Relaxed structures from a DFT study of these cases:
- methoxo(methyl)bis(methylcyclopentadienyl)hafnium adsorbed on a full inhibitor layer of butanethiol (bound by BuSH → C4H9* + S* + ½ H2; 2.7 per nm²) on bare W(110)
- the reaction Hf(MeCp)2Me(OMe) → C14H19HfO* + H* (by C-H scission; Hf(MeCp)2Me(OMe) = methoxo(methyl)bis(methylcyclopentadienyl)hafnium) at a full inhibitor layer of butanethiol (bound by BuSH → C4H9* + S* + ½ H2; 2.7 per nm²) on bare W(110)
- the reaction [S]* + Hf(MeCp)2Me(OMe) → Me* + [S]Hf(MeCp)2(OMe)* (Hf(MeCp)2Me(OMe) = methoxo(methyl)bis(methylcyclopentadienyl)hafnium) at a full inhibitor layer of butanethiol (bound by BuSH → C4H9* + S* + ½ H2; 2.7 per nm²) on bare W(110)
- methoxo(methyl)bis(methylcyclopentadienyl)hafnium adsorbed on a full inhibitor layer of butanethiol (bound by BuSH → C4H9* + S* + ½ H2; 2.7 per nm²), less one molecule per cell, on bare W(110)

They can include metastable forms and reference structures, such as a clean host or a free molecule. Learned potentials proposed many of the starting structures, and made any amorphous part.

A slab (C30H56HfOS4W84), relaxed in r2SCAN+rVV10 with the first 42 atoms held:
176
Lattice="12.9382 0 0 -5.9863 11.47 0 0 0 30" pbc="T T F"
W 3.862 0.273 6
W 11.586 0.819 6
W 6.373 1.365 6
W 1.159 1.912 6
W 8.883 2.458 6
W 3.669 3.004 6
W -1.545 3.55 6
W 6.179 4.096 6
W 0.965 4.643 6
W 8.69 5.189 6
W 3.476 5.735 6
W -1.738 6.281 6
W 5.986 6.827 6
W 0.772 7.374 6
W 8.497 7.92 6
W 3.283 8.466 6
W -1.931 9.012 6
W 5.793 9.558 6
W 0.579 10.104 6
W -4.635 10.651 6
W 3.09 11.197 6
W 0 0 8.235
W 7.724 0.546 8.235
W 2.51 1.092 8.235
W 10.235 1.639 8.235
W 5.021 2.185 8.235
W -0.193 2.731 8.235
W 7.531 3.277 8.235
W 2.317 3.823 8.235
W 10.042 4.37 8.235
W 4.828 4.916 8.235
W -0.386 5.462 8.235
W 7.338 6.008 8.235
W 2.124 6.554 8.235
W -3.09 7.101 8.235
W 4.635 7.647 8.235
W -0.579 8.193 8.235
W 7.145 8.739 8.235
W 1.931 9.285 8.235
W -3.283 9.832 8.235
W 4.441 10.378 8.235
W -0.772 10.924 8.235
W -1.526 3.547 10.401
W 3.268 8.471 10.445
W 0.576 10.116 10.427
W 3.876 0.259 10.45
W 11.598 0.822 10.476
W 6.371 1.376 10.477
W 1.179 1.909 10.485
W 8.889 2.457 10.462
W 3.682 3.025 10.509
W 6.184 4.114 10.515
W 0.982 4.638 10.474
W 8.696 5.191 10.453
W 3.471 5.741 10.532
W -1.744 6.286 10.486
W 5.956 6.817 10.468
W 0.77 7.367 10.481
W 8.479 7.922 10.48
W -1.947 9.005 10.488
W 5.787 9.562 10.478
W -4.635 10.657 10.495
W 3.097 11.205 10.465
W 7.808 0.512 12.612
W 2.582 1.096 12.604
W -0.242 2.804 12.603
W 10.057 4.312 12.571
W -0.582 8.265 12.638
W 7.14 8.746 12.612
W 1.921 9.251 12.583
W 4.483 10.428 12.638
W -0.761 10.921 12.62
W 0.038 0.014 12.738
W 10.26 1.645 12.681
W 5.087 2.109 12.707
W 7.565 3.272 12.67
W 2.334 3.844 12.738
W -0.42 5.46 12.661
W 7.322 6.08 12.668
W 2.095 6.589 12.691
W -3.124 7.085 12.704
W 4.61 7.699 12.724
W -3.323 9.819 12.732
W 4.73 4.835 12.874
H 5.979 3.448 13.768
S 1.017 1.739 14.335
C 9.454 0.373 14.38
S 8.588 4.796 14.364
S -1.408 6.856 14.399
C 2.763 7.994 14.38
C -5.03 9.885 14.425
S 5.741 6.438 14.453
H 2.329 9.044 14.548
H 8.367 0.224 14.642
C 4.959 0.776 14.62
H 10.606 2.276 14.633
H -0.901 11.099 14.586
H 3.803 8.162 14.75
H -2.755 9.834 14.658
H 7.289 10.773 14.732
H 3.945 10.864 14.696
H 2.591 3.908 14.807
H 1.401 6.301 14.83
H 7.285 9.032 14.789
C 3.737 3.998 14.875
H 3.94 0.816 15.031
H 4.051 2.963 15.006
C 10.012 1.501 15.24
C -3.741 9.914 15.247
H 6.8 1.733 15.258
C 2.041 7.064 15.357
H 9.184 2.106 15.625
H 0.435 8.447 15.648
C 5.956 1.205 15.715
H -3.643 10.893 15.726
H -3.948 7.85 15.809
H 11.773 0.496 15.936
H 2.773 6.476 15.908
H 0.933 10.769 15.882
O 3.98 4.649 16.084
H 6.813 3.881 16.179
C 1.121 7.868 16.276
C -3.674 8.796 16.288
C 10.954 1.088 16.36
H 5.455 1.935 16.358
H -0.865 2.94 16.429
H 2.635 2.078 16.474
C 6.516 0.059 16.563
H -2.64 8.674 16.624
H -0.176 6.202 16.783
H 1.745 8.597 16.808
H -1.354 10.52 16.949
H 10.406 0.428 17.043
H 7.042 6.389 17.038
H 7.368 0.431 17.145
C 11.503 2.297 17.106
C 6.759 4.198 17.208
H 7.31 9.162 17.18
C 0.332 7.034 17.273
C 2.573 1.778 17.521
H 10.691 2.896 17.527
H 4.828 7.532 17.53
C -4.578 9.083 17.478
C -0.474 10.87 17.496
H 1.322 4.429 17.6
H 3.328 1.015 17.705
H 1.589 1.318 17.652
C 6.87 5.525 17.663
H -0.435 7.638 17.764
H -0.777 2 17.924
H 3.124 7.28 17.924
Hf 4.455 4.771 17.985
H 0.981 6.629 18.046
H -4.299 10.022 17.966
H -0.037 10.01 18.005
C 4.142 6.996 18.197
H 8.435 8.286 18.217
H 5.169 0.099 18.264
H 6.347 2.307 18.323
C 6.476 3.379 18.328
C 2.738 2.94 18.44
C 2.026 4.163 18.375
C 6.694 5.54 19.075
H 4.306 7.372 19.211
C 6.456 4.212 19.476
C 2.418 4.966 19.469
H 6.533 7.64 19.499
C 3.579 3.004 19.574
H 2.062 5.956 19.702
H 4.249 2.22 19.896
C 6.838 6.714 19.984
C 3.386 4.254 20.209
H 7.881 6.828 20.293
H 6.283 3.887 20.492
H 6.241 6.592 20.89
H 3.886 4.605 21.099

A slab (C16H36S4W84), relaxed in r2SCAN+rVV10 with the first 42 atoms held:
140
Lattice="12.9382 0 0 -5.9863 11.47 0 0 0 25" pbc="T T F"
W 3.862 0.273 6
W 11.586 0.819 6
W 6.373 1.365 6
W 1.159 1.912 6
W 8.883 2.458 6
W 3.669 3.004 6
W -1.545 3.55 6
W 6.179 4.096 6
W 0.965 4.643 6
W 8.69 5.189 6
W 3.476 5.735 6
W -1.738 6.281 6
W 5.986 6.827 6
W 0.772 7.374 6
W 8.497 7.92 6
W 3.283 8.466 6
W -1.931 9.012 6
W 5.793 9.558 6
W 0.579 10.104 6
W -4.635 10.651 6
W 3.09 11.197 6
W 0 0 8.235
W 7.724 0.546 8.235
W 2.51 1.092 8.235
W 10.235 1.639 8.235
W 5.021 2.185 8.235
W -0.193 2.731 8.235
W 7.531 3.277 8.235
W 2.317 3.823 8.235
W 10.042 4.37 8.235
W 4.828 4.916 8.235
W -0.386 5.462 8.235
W 7.338 6.008 8.235
W 2.124 6.554 8.235
W -3.09 7.101 8.235
W 4.635 7.647 8.235
W -0.579 8.193 8.235
W 7.145 8.739 8.235
W 1.931 9.285 8.235
W -3.283 9.832 8.235
W 4.441 10.378 8.235
W -0.772 10.924 8.235
W -1.536 3.539 10.418
W 0.575 10.111 10.447
W 3.87 0.266 10.473
W 11.587 0.823 10.471
W 6.368 1.361 10.465
W 1.164 1.908 10.48
W 8.885 2.453 10.478
W 3.669 2.985 10.491
W 6.186 4.107 10.491
W 0.976 4.637 10.462
W 8.703 5.194 10.47
W 3.474 5.755 10.495
W -1.742 6.282 10.494
W 5.972 6.832 10.461
W 0.77 7.368 10.483
W 8.484 7.916 10.48
W 3.269 8.473 10.462
W -1.943 9.004 10.49
W 5.784 9.556 10.471
W -4.627 10.66 10.492
W 3.09 11.202 10.47
W 7.789 0.512 12.641
W -0.194 2.739 12.629
W 7.548 3.233 12.63
W 2.344 3.874 12.646
W 10.053 4.316 12.611
W 4.777 4.871 12.64
W -0.424 5.455 12.644
W 7.136 8.748 12.628
W 1.908 9.241 12.61
W 4.461 10.411 12.628
W -0.778 10.926 12.622
W 2.577 1.089 12.702
W 10.28 1.627 12.698
W 5.081 2.199 12.722
W 7.322 6.06 12.706
W 2.1 6.557 12.703
W -3.123 7.103 12.704
W 4.628 7.702 12.731
W -0.592 8.263 12.659
W -3.336 9.796 12.731
W -5.949 11.448 12.665
C 9.478 0.345 14.383
C 4.385 0.893 14.403
S 1.406 2.488 14.415
S 8.499 4.661 14.394
S 5.616 6.222 14.443
S -1.413 6.83 14.413
C 2.811 7.918 14.395
C -5.066 9.96 14.408
H 8.381 0.208 14.644
H 10.606 2.274 14.606
H 5.54 2.823 14.576
H 1.645 6.014 14.642
H 3.322 0.741 14.709
H 3.856 8.15 14.727
H 2.262 8.877 14.659
H -2.812 9.78 14.699
H 3.955 10.83 14.695
H -5.631 10.898 14.697
H -1.111 11.379 14.684
H 7.185 9.145 14.762
C 10.049 1.473 15.229
C 4.976 2.028 15.221
C 2.275 6.775 15.242
C -3.802 9.892 15.271
H 9.23 2.064 15.649
H 3.112 6.169 15.598
H 6.765 0.994 15.749
H 4.171 2.618 15.666
H -4.068 7.814 15.739
H 11.874 0.526 15.813
H -3.67 10.844 15.794
H 0.568 7.825 16.01
C 11.055 1.071 16.295
C 6.005 1.597 16.258
H -0.864 2.976 16.346
C -3.829 8.739 16.274
C 1.373 7.193 16.396
H 0.207 5.373 16.452
H 6.514 2.486 16.644
H -2.826 8.605 16.689
H 10.571 0.371 16.986
C 11.595 2.282 17.041
H 7.09 9.1 17.004
H -1.111 11.377 17.028
C 0.8 5.99 17.131
H 1.97 7.813 17.076
C 5.375 0.807 17.397
C 8.105 8.986 17.393
H 1.597 5.365 17.542
H 10.791 2.818 17.55
H -0.601 1.993 17.788
H 4.633 1.407 17.929
H 0.153 6.298 17.953
H -4.586 9.892 17.953
H 6.13 0.49 18.119
H 8.094 8.15 18.093

A slab (C30H56HfOS4W84), relaxed in r2SCAN+rVV10 with the first 42 atoms held:
176
Lattice="12.9382 0 0 -5.9863 11.47 0 0 0 30" pbc="T T F"
W 3.862 0.273 6
W 11.586 0.819 6
W 6.373 1.365 6
W 1.159 1.912 6
W 8.883 2.458 6
W 3.669 3.004 6
W -1.545 3.55 6
W 6.179 4.096 6
W 0.965 4.643 6
W 8.69 5.189 6
W 3.476 5.735 6
W -1.738 6.281 6
W 5.986 6.827 6
W 0.772 7.374 6
W 8.497 7.92 6
W 3.283 8.466 6
W -1.931 9.012 6
W 5.793 9.558 6
W 0.579 10.104 6
W -4.635 10.651 6
W 3.09 11.197 6
W 0 0 8.235
W 7.724 0.546 8.235
W 2.51 1.092 8.235
W 10.235 1.639 8.235
W 5.021 2.185 8.235
W -0.193 2.731 8.235
W 7.531 3.277 8.235
W 2.317 3.823 8.235
W 10.042 4.37 8.235
W 4.828 4.916 8.235
W -0.386 5.462 8.235
W 7.338 6.008 8.235
W 2.124 6.554 8.235
W -3.09 7.101 8.235
W 4.635 7.647 8.235
W -0.579 8.193 8.235
W 7.145 8.739 8.235
W 1.931 9.285 8.235
W -3.283 9.832 8.235
W 4.441 10.378 8.235
W -0.772 10.924 8.235
W 3.886 0.268 10.44
W -1.551 3.554 10.426
W 0.581 10.103 10.434
W 11.583 0.835 10.474
W 6.372 1.357 10.469
W 1.156 1.901 10.477
W 8.882 2.468 10.479
W 3.674 2.995 10.474
W 6.186 4.122 10.509
W 0.981 4.627 10.455
W 8.698 5.208 10.524
W 3.474 5.744 10.496
W -1.734 6.271 10.476
W 5.983 6.83 10.522
W 0.777 7.365 10.473
W 8.475 7.897 10.485
W 3.285 8.468 10.457
W -1.934 9.003 10.47
W 5.802 9.565 10.483
W -4.636 10.663 10.46
W 3.087 11.199 10.46
W 7.781 0.508 12.642
W 2.544 1.057 12.597
W -0.284 2.764 12.631
W 7.491 3.201 12.649
W 2.324 3.824 12.643
W -0.43 5.448 12.606
W -0.588 8.26 12.637
W 7.123 8.872 12.641
W 1.909 9.241 12.598
W -3.267 9.871 12.556
W 4.426 10.413 12.602
W 10.255 1.628 12.662
W 5.083 2.169 12.691
W 10.008 4.321 12.695
W 4.771 4.814 12.658
W 2.103 6.551 12.691
W -3.129 7.171 12.747
W 4.632 7.686 12.734
W -0.775 10.945 12.669
W -5.929 11.462 12.774
W 7.401 6.066 12.921
S 1.318 2.246 14.343
C 9.565 0.338 14.412
S -1.31 6.754 14.388
C 2.668 7.929 14.431
S 5.488 6.163 14.464
H 3.926 10.709 14.515
H 8.448 0.201 14.621
C 4.77 0.649 14.602
S 8.39 4.358 14.551
H 1.683 5.916 14.591
H 2.169 8.933 14.632
H 4.99 1.765 14.704
C 8.684 7.25 14.693
C 7.15 10.272 14.722
H 3.695 8.082 14.822
H 6.898 9.177 14.783
H 3.708 0.598 14.887
H 7.609 7.151 14.923
H -4.029 8.267 15.004
H -3.649 10.131 15.047
C 1.937 6.86 15.219
H -0.472 9.431 15.213
H 6.261 10.677 15.221
H 9.181 6.571 15.38
H 5.664 3.647 15.542
H 0.942 7.226 15.482
H 1.629 0.122 15.649
H 6.621 0.11 15.598
H 11.214 0.99 15.632
C -4.541 10.519 15.576
C 10.122 0.971 15.704
C 5.545 0.029 15.787
H 9.811 2.019 15.75
H -1.905 4.464 16.098
C -0.766 10.041 16.077
H 7.581 1.923 16.198
H 3.592 5.861 16.153
H -1.847 9.91 16.172
C 2.634 6.294 16.449
H 3.149 9.72 16.354
C 6.038 3.475 16.542
H 1.57 4.409 16.471
H 4.875 9.906 16.625
H 5.338 0.615 16.693
H 5.781 7.828 16.83
C 7.064 2.559 16.897
C 9.699 0.247 16.998
H -2.487 6.929 17.003
H 8.017 8.915 16.978
C -4.572 9.951 16.998
C 3.891 10.204 16.99
C -2.361 4.701 17.05
C 1.766 5.251 17.14
H 2.854 7.129 17.127
H 8.649 0.462 17.219
Hf 8.038 4.776 17.21
H 1.02 9.622 17.234
C -0.066 9.528 17.327
H 0.801 5.673 17.435
O 7.213 6.506 17.447
H -3.547 9.92 17.387
C -2.668 6.003 17.528
H -0.293 8.473 17.504
H 6.485 10.867 17.6
C 5.638 4.142 17.709
C 6.148 7.352 17.746
H 10.282 0.667 17.826
H 4.887 4.915 17.759
C -5.42 10.795 17.942
H 0.962 0.342 18.006
H 10.27 2.707 17.973
C 10.174 3.778 18.033
H 2.25 4.857 18.037
H 3.769 9.795 17.996
H 5.308 6.81 18.196
H -0.368 10.091 18.215
C 7.283 2.668 18.284
H 6.463 8.138 18.442
C 6.425 3.683 18.797
C 9.688 5.894 18.809
H 7.998 2.105 18.865
H 7.503 10.378 18.952
C 9.598 4.512 19.109
H -4.048 7.859 19.06
C 9.252 7.031 19.67
H 9.216 4.097 20.031
C 6.272 4.102 20.224
H 6.196 5.187 20.321
H -2.849 7.398 20.271
H 8.457 6.734 20.356
H 5.361 3.674 20.651
H 7.108 3.763 20.835

A slab (C17H39S3W84), relaxed in r2SCAN+rVV10 with the first 42 atoms held:
143
Lattice="12.9382 0 0 -5.9863 11.47 0 0 0 30" pbc="T T F"
W 3.862 0.273 6
W 11.586 0.819 6
W 6.373 1.365 6
W 1.159 1.912 6
W 8.883 2.458 6
W 3.669 3.004 6
W -1.545 3.55 6
W 6.179 4.096 6
W 0.965 4.643 6
W 8.69 5.189 6
W 3.476 5.735 6
W -1.738 6.281 6
W 5.986 6.827 6
W 0.772 7.374 6
W 8.497 7.92 6
W 3.283 8.466 6
W -1.931 9.012 6
W 5.793 9.558 6
W 0.579 10.104 6
W -4.635 10.651 6
W 3.09 11.197 6
W 0 0 8.235
W 7.724 0.546 8.235
W 2.51 1.092 8.235
W 10.235 1.639 8.235
W 5.021 2.185 8.235
W -0.193 2.731 8.235
W 7.531 3.277 8.235
W 2.317 3.823 8.235
W 10.042 4.37 8.235
W 4.828 4.916 8.235
W -0.386 5.462 8.235
W 7.338 6.008 8.235
W 2.124 6.554 8.235
W -3.09 7.101 8.235
W 4.635 7.647 8.235
W -0.579 8.193 8.235
W 7.145 8.739 8.235
W 1.931 9.285 8.235
W -3.283 9.832 8.235
W 4.441 10.378 8.235
W -0.772 10.924 8.235
W -1.543 3.551 10.434
W 0.581 10.115 10.441
W 3.876 0.256 10.467
W 11.585 0.828 10.467
W 6.37 1.355 10.472
W 1.161 1.904 10.48
W 8.878 2.453 10.463
W 3.672 3.003 10.477
W 6.175 4.102 10.483
W 0.969 4.64 10.475
W 8.701 5.2 10.451
W 3.478 5.747 10.504
W -1.743 6.288 10.505
W 5.975 6.824 10.482
W 0.775 7.37 10.482
W 8.494 7.907 10.493
W 3.281 8.469 10.459
W -1.944 9.006 10.495
W 5.793 9.555 10.464
W -4.635 10.647 10.482
W 3.087 11.193 10.466
W 7.798 0.502 12.648
W 2.526 1.096 12.606
W -0.248 2.756 12.64
W 7.509 3.213 12.591
W 9.979 4.299 12.601
W -0.556 8.295 12.625
W 7.147 8.761 12.621
W 1.935 9.258 12.606
W 4.472 10.414 12.634
W 10.257 1.647 12.656
W 5.081 2.171 12.685
W 2.343 3.845 12.658
W 4.81 4.829 12.686
W -0.419 5.461 12.658
W 7.366 5.989 12.693
W 2.109 6.554 12.713
W 4.648 7.71 12.721
W -3.321 9.833 12.741
W -0.787 10.962 12.681
W -5.972 11.459 12.68
W -3.133 7.042 12.766
C 9.579 0.389 14.414
S 1.389 2.317 14.379
C 9.026 5.571 14.406
S 5.663 6.248 14.427
S -1.253 6.926 14.411
C 2.733 7.931 14.426
C -5.088 9.991 14.405
H 8.482 0.207 14.637
C 4.907 0.772 14.635
H 9.597 4.595 14.599
H 1.696 5.937 14.597
H 2.252 8.94 14.641
H 4.021 10.809 14.596
H 4.953 1.92 14.663
H 7.996 5.314 14.73
H -2.817 9.907 14.679
H 7.239 10.907 14.694
H 3.772 8.073 14.798
H 7.191 9.159 14.773
H 3.88 0.611 14.985
H 9.415 6.205 15.206
C 2.013 6.866 15.228
C -3.817 9.989 15.252
H -0.467 9.753 15.449
H 6.878 0.481 15.481
H 11.166 1.38 15.506
H 9.625 2.22 15.547
H 1.04 7.25 15.543
C 10.086 1.229 15.607
H -3.706 10.962 15.74
C 5.837 0.38 15.797
H -4.121 7.944 15.778
H 3.672 5.769 16.049
C -3.799 8.859 16.281
C -0.408 10.437 16.305
C 2.761 6.255 16.405
H 1.599 4.43 16.497
H 4.19 9.982 16.534
H 5.705 1.084 16.632
H -2.774 8.686 16.619
H 1.626 9.864 16.783
H -1.392 10.414 16.789
C 9.782 0.616 16.979
H 8.7 0.492 17.087
H 3.071 7.071 17.068
H 7.188 9.252 17.149
H 5.587 10.884 17.121
C 1.889 5.256 17.152
C 4.506 10.763 17.231
C 0.651 9.935 17.275
H 0.973 5.728 17.518
C -4.71 9.149 17.465
H 10.087 1.338 17.743
H 0.401 8.942 17.657
H 2.418 4.834 18.008
H -4.42 10.072 17.973
H 0.765 10.604 18.132
H 8.27 8.338 18.193
H 4.31 10.393 18.239

A molecule (C13H17HfOS, net moment 1 μB), relaxed in r2SCAN+rVV10:
33
C13H17HfOS
S -0.483 1.347 -2.713
Hf -0.116 0.05 -0.712
C 1.784 -1.354 0.086
C 2.393 -0.122 -0.253
C 3.062 0.823 0.684
C 2.239 0.047 -1.647
C 1.596 -1.109 -2.179
C 1.32 -1.974 -1.113
H 1.733 -1.774 1.081
H 3.006 1.846 0.312
H 4.116 0.559 0.802
H 2.591 0.801 1.667
H 2.58 0.898 -2.218
H 1.34 -1.264 -3.215
H 0.832 -2.934 -1.181
C -1.572 -1.778 0.173
C -1.952 -0.621 0.905
C -1.779 -0.416 2.373
C -2.541 0.275 -0.014
C -2.541 -0.328 -1.299
C -1.937 -1.599 -1.184
H -1.1 -2.652 0.597
H -1.031 -1.097 2.781
H -2.719 -0.603 2.899
H -1.467 0.603 2.601
H -2.914 1.262 0.215
H -2.948 0.102 -2.201
H -1.776 -2.3 -1.989
C -0.363 2.7 0.959
O 0.199 1.481 0.58
H 0.303 3.221 1.656
H -1.333 2.566 1.459
H -0.524 3.342 0.085

A slab (C26H47HfOS3W84), relaxed in r2SCAN+rVV10 with the first 42 atoms held:
162
Lattice="12.9382 0 0 -5.9863 11.47 0 0 0 27.5" pbc="T T F"
W 3.862 0.273 6
W 11.586 0.819 6
W 6.373 1.365 6
W 1.159 1.912 6
W 8.883 2.458 6
W 3.669 3.004 6
W -1.545 3.55 6
W 6.179 4.096 6
W 0.965 4.643 6
W 8.69 5.189 6
W 3.476 5.735 6
W -1.738 6.281 6
W 5.986 6.827 6
W 0.772 7.374 6
W 8.497 7.92 6
W 3.283 8.466 6
W -1.931 9.012 6
W 5.793 9.558 6
W 0.579 10.104 6
W -4.635 10.651 6
W 3.09 11.197 6
W 0 0 8.235
W 7.724 0.546 8.235
W 2.51 1.092 8.235
W 10.235 1.639 8.235
W 5.021 2.185 8.235
W -0.193 2.731 8.235
W 7.531 3.277 8.235
W 2.317 3.823 8.235
W 10.042 4.37 8.235
W 4.828 4.916 8.235
W -0.386 5.462 8.235
W 7.338 6.008 8.235
W 2.124 6.554 8.235
W -3.09 7.101 8.235
W 4.635 7.647 8.235
W -0.579 8.193 8.235
W 7.145 8.739 8.235
W 1.931 9.285 8.235
W -3.283 9.832 8.235
W 4.441 10.378 8.235
W -0.772 10.924 8.235
W 3.882 0.249 10.45
W -1.543 3.547 10.413
W 5.968 6.837 10.431
W 11.593 0.823 10.477
W 6.379 1.376 10.47
W 1.167 1.898 10.468
W 8.875 2.457 10.485
W 3.671 2.994 10.481
W 6.179 4.104 10.488
W 0.975 4.634 10.473
W 8.681 5.203 10.48
W 3.47 5.73 10.484
W -1.748 6.283 10.503
W 0.772 7.368 10.492
W 8.488 7.921 10.484
W 3.274 8.464 10.474
W -1.948 8.991 10.494
W 5.799 9.571 10.472
W 0.58 10.117 10.459
W -4.629 10.658 10.498
W 3.096 11.204 10.484
W 2.615 1.081 12.613
W 5.065 2.194 12.645
W -0.235 2.779 12.601
W 10.066 4.296 12.601
W 4.799 4.889 12.617
W 4.62 7.677 12.65
W 7.11 8.704 12.613
W 1.917 9.228 12.646
W 4.47 10.433 12.636
W -0.745 10.926 12.592
W 0.065 0.026 12.725
W 7.773 0.532 12.664
W 10.258 1.634 12.706
W 7.525 3.293 12.684
W 2.332 3.808 12.661
W -0.429 5.454 12.665
W 7.26 6.051 12.651
W 2.129 6.531 12.728
W -3.129 7.066 12.742
W -0.571 8.25 12.662
W -3.309 9.817 12.744
C 9.466 0.379 14.407
S 1.243 2.016 14.352
S 8.56 4.952 14.365
S -1.349 6.879 14.446
C 2.901 7.844 14.39
C -5.058 9.929 14.364
H 10.735 2.229 14.59
H 1.685 5.945 14.574
H 8.38 0.274 14.706
H 3.983 7.927 14.709
H 2.473 8.865 14.651
H 7.211 9.067 14.669
H -2.824 9.801 14.738
H 7.245 10.814 14.685
H 3.938 10.859 14.71
C 10.097 1.499 15.222
C 2.206 6.78 15.214
C -3.835 9.891 15.277
H 9.313 2.159 15.597
H 4.219 2.713 15.61
H 3.958 5.618 15.604
H 4.324 0.033 15.746
H 1.331 7.203 15.717
H -3.991 7.802 15.729
H -3.749 10.859 15.782
H 11.843 0.453 15.883
C 5.111 0.71 16.039
C 5.06 2.126 15.956
H 1.951 4.159 16.043
H 0.495 9.741 15.987
C 3.092 5.992 16.166
C 11.047 1.061 16.327
C -3.881 8.74 16.282
C 6.302 2.627 16.412
H -0.765 2.909 16.394
H 6.583 3.667 16.469
C 6.368 0.326 16.558
C 7.099 1.523 16.787
C 2.339 4.839 16.808
H -2.915 8.675 16.793
H 6.948 8.866 16.804
H 1.929 10.334 16.84
C 0.838 10.39 16.799
H 3.479 6.676 16.93
H 10.499 0.403 17.013
C 11.64 2.244 17.078
H 2.282 1.532 17.196
H 8.085 1.575 17.227
C 7.926 8.893 17.292
H 1.488 5.197 17.393
H 2.99 4.264 17.465
H 10.856 2.83 17.565
H 0.458 9.981 17.741
H -0.594 1.916 17.844
H -4.937 9.835 17.84
H -2.66 10.597 17.879
H 7.948 8.077 18.017
C 2.711 1.265 18.153
Hf 5.198 1.572 18.418
H 4.959 4.465 18.435
C 3.273 0.005 18.506
H 8.416 0.22 19.022
H 6.538 3.956 19.012
C 5.469 3.718 19.052
C 2.862 2.117 19.264
H 2.564 3.152 19.32
O 6.529 0.83 19.609
C 3.721 0.067 19.849
C 7.766 0.274 19.906
H -1.184 9.689 19.972
H 5.141 3.869 20.085
C 3.493 1.383 20.3
H 1.667 10.728 20.303
C -1.648 10.426 20.629
H 8.279 0.878 20.663
H -2.404 9.908 21.225
H 3.777 1.771 21.268
H -0.883 10.804 21.307

A slab (C26H47HfOS3W84), relaxed in r2SCAN+rVV10 with the first 42 atoms held:
162
Lattice="12.9382 0 0 -5.9863 11.47 0 0 0 27.5" pbc="T T F"
W 3.862 0.273 6
W 11.586 0.819 6
W 6.373 1.365 6
W 1.159 1.912 6
W 8.883 2.458 6
W 3.669 3.004 6
W -1.545 3.55 6
W 6.179 4.096 6
W 0.965 4.643 6
W 8.69 5.189 6
W 3.476 5.735 6
W -1.738 6.281 6
W 5.986 6.827 6
W 0.772 7.374 6
W 8.497 7.92 6
W 3.283 8.466 6
W -1.931 9.012 6
W 5.793 9.558 6
W 0.579 10.104 6
W -4.635 10.651 6
W 3.09 11.197 6
W 0 0 8.235
W 7.724 0.546 8.235
W 2.51 1.092 8.235
W 10.235 1.639 8.235
W 5.021 2.185 8.235
W -0.193 2.731 8.235
W 7.531 3.277 8.235
W 2.317 3.823 8.235
W 10.042 4.37 8.235
W 4.828 4.916 8.235
W -0.386 5.462 8.235
W 7.338 6.008 8.235
W 2.124 6.554 8.235
W -3.09 7.101 8.235
W 4.635 7.647 8.235
W -0.579 8.193 8.235
W 7.145 8.739 8.235
W 1.931 9.285 8.235
W -3.283 9.832 8.235
W 4.441 10.378 8.235
W -0.772 10.924 8.235
W -1.541 3.545 10.421
W 5.967 6.832 10.438
W 3.879 0.258 10.457
W 11.588 0.821 10.474
W 6.376 1.374 10.467
W 1.166 1.899 10.47
W 8.88 2.457 10.486
W 3.675 2.995 10.477
W 6.182 4.105 10.483
W 0.972 4.629 10.465
W 8.686 5.203 10.475
W 3.472 5.736 10.482
W -1.746 6.281 10.504
W 0.77 7.366 10.486
W 8.488 7.923 10.487
W 3.278 8.47 10.47
W -1.95 8.994 10.491
W 5.8 9.561 10.474
W 0.576 10.115 10.459
W -4.628 10.655 10.493
W 3.091 11.2 10.479
W 2.588 1.096 12.627
W -0.233 2.749 12.619
W 7.546 3.275 12.648
W 2.313 3.853 12.639
W 10.088 4.296 12.607
W 4.821 4.893 12.648
W 7.281 6.045 12.644
W 7.12 8.706 12.63
W 1.913 9.22 12.648
W 4.457 10.424 12.632
W -0.754 10.934 12.594
W 7.765 0.524 12.663
W 10.256 1.624 12.713
W 5.05 2.197 12.659
W -0.394 5.462 12.675
W 2.126 6.543 12.665
W -3.116 7.073 12.743
W 4.615 7.675 12.665
W -0.575 8.245 12.662
W -3.311 9.822 12.742
W -5.949 11.465 12.692
C 9.448 0.346 14.403
S 1.371 2.258 14.367
S 8.536 4.891 14.358
S -1.337 6.856 14.45
C 2.876 7.806 14.389
C -5.049 9.965 14.391
H 4.004 7.982 14.579
H 2.475 8.87 14.575
H 8.355 0.199 14.667
H 10.604 2.246 14.667
H -2.78 9.943 14.685
H 3.929 10.83 14.705
H 7.251 10.857 14.687
H 7.258 9.105 14.753
H 5.598 2.843 14.905
H 3.812 3.328 14.97
H 5.134 4.618 14.963
C 4.839 3.583 15.23
C 10.026 1.457 15.272
C -3.787 10.011 15.25
H 4.1 0.995 15.582
H 2.796 5.998 15.566
H 9.211 2.052 15.694
H 1.352 7.001 15.692
C 2.446 7.031 15.65
H -3.703 11.002 15.702
H -3.781 7.945 15.835
H 11.805 0.434 15.868
H 7.017 1.316 16.17
C 10.999 1.001 16.348
C -3.709 8.925 16.318
H -0.828 2.853 16.459
H 6.179 6.059 16.538
H -1.553 8.967 16.493
H 2.683 9.758 16.511
H 0.633 11.108 16.465
H 1.216 4.325 16.625
C 4.143 1.147 16.654
H 7.721 3.885 16.735
C 6.661 0.623 16.938
C 3.003 7.642 16.94
H 4.096 7.703 16.857
H 10.478 0.306 17.016
H -4.587 9.027 16.967
C 11.576 2.173 17.127
C -2.432 9.026 17.141
H 2.055 1.704 17.161
H 1.337 8.969 17.332
C 2.428 9.012 17.269
C 5.312 1.013 17.447
C 6.242 5.411 17.401
C 3.064 1.501 17.49
Hf 4.654 3.444 17.525
C 7.06 4.254 17.506
H 10.786 2.745 17.622
C 1.61 4.433 17.643
O 3.007 4.451 17.63
H 7.4 0.585 17.741
H -2.389 9.973 17.685
H 2.798 6.948 17.758
H -0.662 1.833 17.893
H -2.367 8.21 17.862
H 1.22 5.367 18.063
H 1.229 3.602 18.249
H 2.805 9.383 18.225
C 5.532 5.545 18.609
C 4.937 1.293 18.783
C 3.556 1.612 18.812
C 6.847 3.687 18.775
H 4.791 6.298 18.829
H 7.331 2.803 19.16
C 5.868 4.461 19.461
H 5.595 1.264 19.638
H 2.985 1.888 19.686
C 5.385 4.258 20.862
H 4.367 4.629 20.987
H 5.399 3.205 21.147
H 6.02 4.796 21.572
